Relaxed structures from a DFT study of Ta (Im-3m); under a constant hydrostatic tension of 2 GPa, in tension along [111]

They can include metastable forms, forms that only their symmetry keeps from distorting, and reference structures, such as a clean host or a free molecule. Many lattices were held, and may come from another functional.

The crystal (Ta), relaxed in r2SCAN with its tensile strain held at 1% and its other strains free, under a hydrostatic tension of 2 GPa:
{"group": "R-3m", "cell": {"a": 4.671, "c": 2.899}, "sites": [["Ta", "3a", 0, 0, 0]]}

The crystal (Ta), relaxed in r2SCAN with its tensile strain held at 2.5% and its other strains free, under a hydrostatic tension of 2 GPa:
{"group": "R-3m", "cell": {"a": 4.649, "c": 2.942}, "sites": [["Ta", "3a", 0, 0, 0]]}

The crystal (Ta), relaxed in r2SCAN with its tensile strain held at 5% and its other strains free, under a hydrostatic tension of 2 GPa:
{"group": "R-3m", "cell": {"a": 4.614, "c": 3.014}, "sites": [["Ta", "3a", 0, 0, 0]]}

The crystal (Ta), relaxed in r2SCAN with its tensile strain held at 7.5% and its other strains free, under a hydrostatic tension of 2 GPa:
{"group": "R-3m", "cell": {"a": 4.576, "c": 3.085}, "sites": [["Ta", "3a", 0, 0, 0]]}

The crystal (Ta), relaxed in r2SCAN with its tensile strain held at 10% and its other strains free, under a hydrostatic tension of 2 GPa:
{"group": "R-3m", "cell": {"a": 4.529, "c": 3.157}, "sites": [["Ta", "3a", 0, 0, 0]]}

The crystal (Ta), relaxed in r2SCAN with its tensile strain held at 12.5% and its other strains free, under a hydrostatic tension of 2 GPa:
{"group": "R-3m", "cell": {"a": 4.493, "c": 3.229}, "sites": [["Ta", "3a", 0, 0, 0]]}

The crystal (Ta), relaxed in r2SCAN with its tensile strain held at 8.75% and its other strains free, under a hydrostatic tension of 2 GPa:
{"group": "R-3m", "cell": {"a": 4.553, "c": 3.121}, "sites": [["Ta", "3a", 0, 0, 0]]}

The crystal (Ta), relaxed in r2SCAN with its tensile strain held at 9.38% and its other strains free, under a hydrostatic tension of 2 GPa:
{"group": "R-3m", "cell": {"a": 4.541, "c": 3.139}, "sites": [["Ta", "3a", 0, 0, 0]]}

The crystal (Ta), relaxed in r2SCAN with its tensile strain held at 15% and its other strains free, under a hydrostatic tension of 2 GPa:
{"group": "R-3m", "cell": {"a": 4.465, "c": 3.301}, "sites": [["Ta", "3a", 0, 0, 0]]}

The crystal (Ta), relaxed in r2SCAN with its tensile strain held at 17.5% and its other strains free, under a hydrostatic tension of 2 GPa:
{"group": "R-3m", "cell": {"a": 4.441, "c": 3.372}, "sites": [["Ta", "3a", 0, 0, 0]]}

The crystal (Ta), relaxed in r2SCAN with its tensile strain held at 20% and its other strains free, under a hydrostatic tension of 2 GPa:
{"group": "R-3m", "cell": {"a": 4.42, "c": 3.444}, "sites": [["Ta", "3a", 0, 0, 0]]}

The crystal (Ta), relaxed in r2SCAN with its tensile strain held at 22.5% and its other strains free, under a hydrostatic tension of 2 GPa:
{"group": "R-3m", "cell": {"a": 4.4, "c": 3.516}, "sites": [["Ta", "3a", 0, 0, 0]]}

The crystal (Ta), relaxed in r2SCAN with its tensile strain held at 25% and its other strains free, under a hydrostatic tension of 2 GPa:
{"group": "R-3m", "cell": {"a": 4.38, "c": 3.588}, "sites": [["Ta", "3a", 0, 0, 0]]}

The crystal (Ta), relaxed in r2SCAN with its tensile strain held at 27.5% and its other strains free, under a hydrostatic tension of 2 GPa:
{"group": "R-3m", "cell": {"a": 4.359, "c": 3.659}, "sites": [["Ta", "3a", 0, 0, 0]]}

The crystal (Ta), relaxed in r2SCAN with its tensile strain held at 30% and its other strains free, under a hydrostatic tension of 2 GPa:
{"group": "R-3m", "cell": {"a": 4.342, "c": 3.731}, "sites": [["Ta", "3a", 0, 0, 0]]}

The crystal (Ta), relaxed in r2SCAN with its tensile strain held at 32.5% and its other strains free, under a hydrostatic tension of 2 GPa:
{"group": "R-3m", "cell": {"a": 4.323, "c": 3.803}, "sites": [["Ta", "3a", 0, 0, 0]]}

The crystal (Ta), relaxed in r2SCAN with its tensile strain held at 35% and its other strains free, under a hydrostatic tension of 2 GPa:
{"group": "R-3m", "cell": {"a": 4.302, "c": 3.875}, "sites": [["Ta", "3a", 0, 0, 0]]}

The crystal (Ta), relaxed in r2SCAN with its tensile strain held at 40% and its other strains free, under a hydrostatic tension of 2 GPa:
{"group": "R-3m", "cell": {"a": 4.262, "c": 4.018}, "sites": [["Ta", "3a", 0, 0, 0]]}

The crystal (Ta), relaxed in r2SCAN with its tensile strain held at 42.5% and its other strains free, under a hydrostatic tension of 2 GPa:
{"group": "R-3m", "cell": {"a": 4.232, "c": 4.09}, "sites": [["Ta", "3a", 0, 0, 0]]}

The crystal (Ta), relaxed in r2SCAN with its tensile strain held at 37.5% and its other strains free, under a hydrostatic tension of 2 GPa:
{"group": "R-3m", "cell": {"a": 4.283, "c": 3.946}, "sites": [["Ta", "3a", 0, 0, 0]]}

The crystal (Ta), relaxed in PBEsol with its tensile strain held at 1% and its other strains free, under a hydrostatic tension of 2 GPa:
{"group": "R-3m", "cell": {"a": 4.639, "c": 2.879}, "sites": [["Ta", "3a", 0, 0, 0]]}

The crystal (Ta), relaxed in PBEsol with its tensile strain held at 2.5% and its other strains free, under a hydrostatic tension of 2 GPa:
{"group": "R-3m", "cell": {"a": 4.617, "c": 2.921}, "sites": [["Ta", "3a", 0, 0, 0]]}

The crystal (Ta), relaxed in PBEsol with its tensile strain held at 5% and its other strains free, under a hydrostatic tension of 2 GPa:
{"group": "R-3m", "cell": {"a": 4.581, "c": 2.993}, "sites": [["Ta", "3a", 0, 0, 0]]}

The crystal (Ta), relaxed in PBEsol with its tensile strain held at 7.5% and its other strains free, under a hydrostatic tension of 2 GPa:
{"group": "R-3m", "cell": {"a": 4.541, "c": 3.064}, "sites": [["Ta", "3a", 0, 0, 0]]}

The crystal (Ta), relaxed in PBEsol with its tensile strain held at 10% and its other strains free, under a hydrostatic tension of 2 GPa:
{"group": "R-3m", "cell": {"a": 4.497, "c": 3.135}, "sites": [["Ta", "3a", 0, 0, 0]]}

The crystal (Ta), relaxed in PBEsol with its tensile strain held at 12.5% and its other strains free, under a hydrostatic tension of 2 GPa:
{"group": "R-3m", "cell": {"a": 4.464, "c": 3.206}, "sites": [["Ta", "3a", 0, 0, 0]]}

The crystal (Ta), relaxed in PBEsol with its tensile strain held at 8.75% and its other strains free, under a hydrostatic tension of 2 GPa:
{"group": "R-3m", "cell": {"a": 4.518, "c": 3.099}, "sites": [["Ta", "3a", 0, 0, 0]]}

The crystal (Ta), relaxed in PBEsol with its tensile strain held at 8.12% and its other strains free, under a hydrostatic tension of 2 GPa:
{"group": "R-3m", "cell": {"a": 4.529, "c": 3.081}, "sites": [["Ta", "3a", 0, 0, 0]]}

The crystal (Ta), relaxed in PBEsol with its tensile strain held at 15% and its other strains free, under a hydrostatic tension of 2 GPa:
{"group": "R-3m", "cell": {"a": 4.437, "c": 3.278}, "sites": [["Ta", "3a", 0, 0, 0]]}

The crystal (Ta), relaxed in PBEsol with its tensile strain held at 17.5% and its other strains free, under a hydrostatic tension of 2 GPa:
{"group": "R-3m", "cell": {"a": 4.413, "c": 3.349}, "sites": [["Ta", "3a", 0, 0, 0]]}

The crystal (Ta), relaxed in PBEsol with its tensile strain held at 20% and its other strains free, under a hydrostatic tension of 2 GPa:
{"group": "R-3m", "cell": {"a": 4.391, "c": 3.42}, "sites": [["Ta", "3a", 0, 0, 0]]}

The crystal (Ta), relaxed in PBEsol with its tensile strain held at 22.5% and its other strains free, under a hydrostatic tension of 2 GPa:
{"group": "R-3m", "cell": {"a": 4.372, "c": 3.491}, "sites": [["Ta", "3a", 0, 0, 0]]}

The crystal (Ta), relaxed in PBEsol with its tensile strain held at 25% and its other strains free, under a hydrostatic tension of 2 GPa:
{"group": "R-3m", "cell": {"a": 4.352, "c": 3.563}, "sites": [["Ta", "3a", 0, 0, 0]]}

The crystal (Ta), relaxed in PBEsol with its tensile strain held at 27.5% and its other strains free, under a hydrostatic tension of 2 GPa:
{"group": "R-3m", "cell": {"a": 4.332, "c": 3.634}, "sites": [["Ta", "3a", 0, 0, 0]]}

The crystal (Ta), relaxed in PBEsol with its tensile strain held at 30% and its other strains free, under a hydrostatic tension of 2 GPa:
{"group": "R-3m", "cell": {"a": 4.315, "c": 3.705}, "sites": [["Ta", "3a", 0, 0, 0]]}

The crystal (Ta), relaxed in PBEsol with its tensile strain held at 32.5% and its other strains free, under a hydrostatic tension of 2 GPa:
{"group": "R-3m", "cell": {"a": 4.295, "c": 3.776}, "sites": [["Ta", "3a", 0, 0, 0]]}

The crystal (Ta), relaxed in PBEsol with its tensile strain held at 37.5% and its other strains free, under a hydrostatic tension of 2 GPa:
{"group": "R-3m", "cell": {"a": 4.252, "c": 3.919}, "sites": [["Ta", "3a", 0, 0, 0]]}

The crystal (Ta), relaxed in PBEsol with its tensile strain held at 40% and its other strains free, under a hydrostatic tension of 2 GPa:
{"group": "R-3m", "cell": {"a": 4.223, "c": 3.99}, "sites": [["Ta", "3a", 0, 0, 0]]}

The crystal (Ta), relaxed in PBEsol with its tensile strain held at 35% and its other strains free, under a hydrostatic tension of 2 GPa:
{"group": "R-3m", "cell": {"a": 4.274, "c": 3.848}, "sites": [["Ta", "3a", 0, 0, 0]]}

The crystal (Ta), relaxed in RPBE with its tensile strain held at 1% and its other strains free, under a hydrostatic tension of 2 GPa:
{"group": "R-3m", "cell": {"a": 4.722, "c": 2.93}, "sites": [["Ta", "3a", 0, 0, 0]]}

The crystal (Ta), relaxed in RPBE with its tensile strain held at 2.5% and its other strains free, under a hydrostatic tension of 2 GPa:
{"group": "R-3m", "cell": {"a": 4.7, "c": 2.973}, "sites": [["Ta", "3a", 0, 0, 0]]}

The crystal (Ta), relaxed in RPBE with its tensile strain held at 5% and its other strains free, under a hydrostatic tension of 2 GPa:
{"group": "R-3m", "cell": {"a": 4.665, "c": 3.046}, "sites": [["Ta", "3a", 0, 0, 0]]}

The crystal (Ta), relaxed in RPBE with its tensile strain held at 7.5% and its other strains free, under a hydrostatic tension of 2 GPa:
{"group": "R-3m", "cell": {"a": 4.627, "c": 3.118}, "sites": [["Ta", "3a", 0, 0, 0]]}

The crystal (Ta), relaxed in RPBE with its tensile strain held at 10% and its other strains free, under a hydrostatic tension of 2 GPa:
{"group": "R-3m", "cell": {"a": 4.583, "c": 3.191}, "sites": [["Ta", "3a", 0, 0, 0]]}

The crystal (Ta), relaxed in RPBE with its tensile strain held at 12.5% and its other strains free, under a hydrostatic tension of 2 GPa:
{"group": "R-3m", "cell": {"a": 4.547, "c": 3.263}, "sites": [["Ta", "3a", 0, 0, 0]]}

The crystal (Ta), relaxed in RPBE with its tensile strain held at 8.75% and its other strains free, under a hydrostatic tension of 2 GPa:
{"group": "R-3m", "cell": {"a": 4.606, "c": 3.155}, "sites": [["Ta", "3a", 0, 0, 0]]}

The crystal (Ta), relaxed in RPBE with its tensile strain held at 9.38% and its other strains free, under a hydrostatic tension of 2 GPa:
{"group": "R-3m", "cell": {"a": 4.594, "c": 3.173}, "sites": [["Ta", "3a", 0, 0, 0]]}

The crystal (Ta), relaxed in RPBE with its tensile strain held at 15% and its other strains free, under a hydrostatic tension of 2 GPa:
{"group": "R-3m", "cell": {"a": 4.519, "c": 3.336}, "sites": [["Ta", "3a", 0, 0, 0]]}

The crystal (Ta), relaxed in RPBE with its tensile strain held at 17.5% and its other strains free, under a hydrostatic tension of 2 GPa:
{"group": "R-3m", "cell": {"a": 4.495, "c": 3.409}, "sites": [["Ta", "3a", 0, 0, 0]]}

The crystal (Ta), relaxed in RPBE with its tensile strain held at 20% and its other strains free, under a hydrostatic tension of 2 GPa:
{"group": "R-3m", "cell": {"a": 4.474, "c": 3.481}, "sites": [["Ta", "3a", 0, 0, 0]]}

The crystal (Ta), relaxed in RPBE with its tensile strain held at 22.5% and its other strains free, under a hydrostatic tension of 2 GPa:
{"group": "R-3m", "cell": {"a": 4.452, "c": 3.554}, "sites": [["Ta", "3a", 0, 0, 0]]}

The crystal (Ta), relaxed in RPBE with its tensile strain held at 25% and its other strains free, under a hydrostatic tension of 2 GPa:
{"group": "R-3m", "cell": {"a": 4.432, "c": 3.626}, "sites": [["Ta", "3a", 0, 0, 0]]}

The crystal (Ta), relaxed in RPBE with its tensile strain held at 27.5% and its other strains free, under a hydrostatic tension of 2 GPa:
{"group": "R-3m", "cell": {"a": 4.412, "c": 3.699}, "sites": [["Ta", "3a", 0, 0, 0]]}

The crystal (Ta), relaxed in RPBE with its tensile strain held at 30% and its other strains free, under a hydrostatic tension of 2 GPa:
{"group": "R-3m", "cell": {"a": 4.397, "c": 3.771}, "sites": [["Ta", "3a", 0, 0, 0]]}

The crystal (Ta), relaxed in RPBE with its tensile strain held at 32.5% and its other strains free, under a hydrostatic tension of 2 GPa:
{"group": "R-3m", "cell": {"a": 4.377, "c": 3.844}, "sites": [["Ta", "3a", 0, 0, 0]]}

The crystal (Ta), relaxed in RPBE with its tensile strain held at 40% and its other strains free, under a hydrostatic tension of 2 GPa:
{"group": "R-3m", "cell": {"a": 4.31, "c": 4.061}, "sites": [["Ta", "3a", 0, 0, 0]]}

The crystal (Ta), relaxed in RPBE with its tensile strain held at 37.5% and its other strains free, under a hydrostatic tension of 2 GPa:
{"group": "R-3m", "cell": {"a": 4.334, "c": 3.989}, "sites": [["Ta", "3a", 0, 0, 0]]}

The crystal (Ta), relaxed in RPBE with its tensile strain held at 35% and its other strains free, under a hydrostatic tension of 2 GPa:
{"group": "R-3m", "cell": {"a": 4.356, "c": 3.916}, "sites": [["Ta", "3a", 0, 0, 0]]}
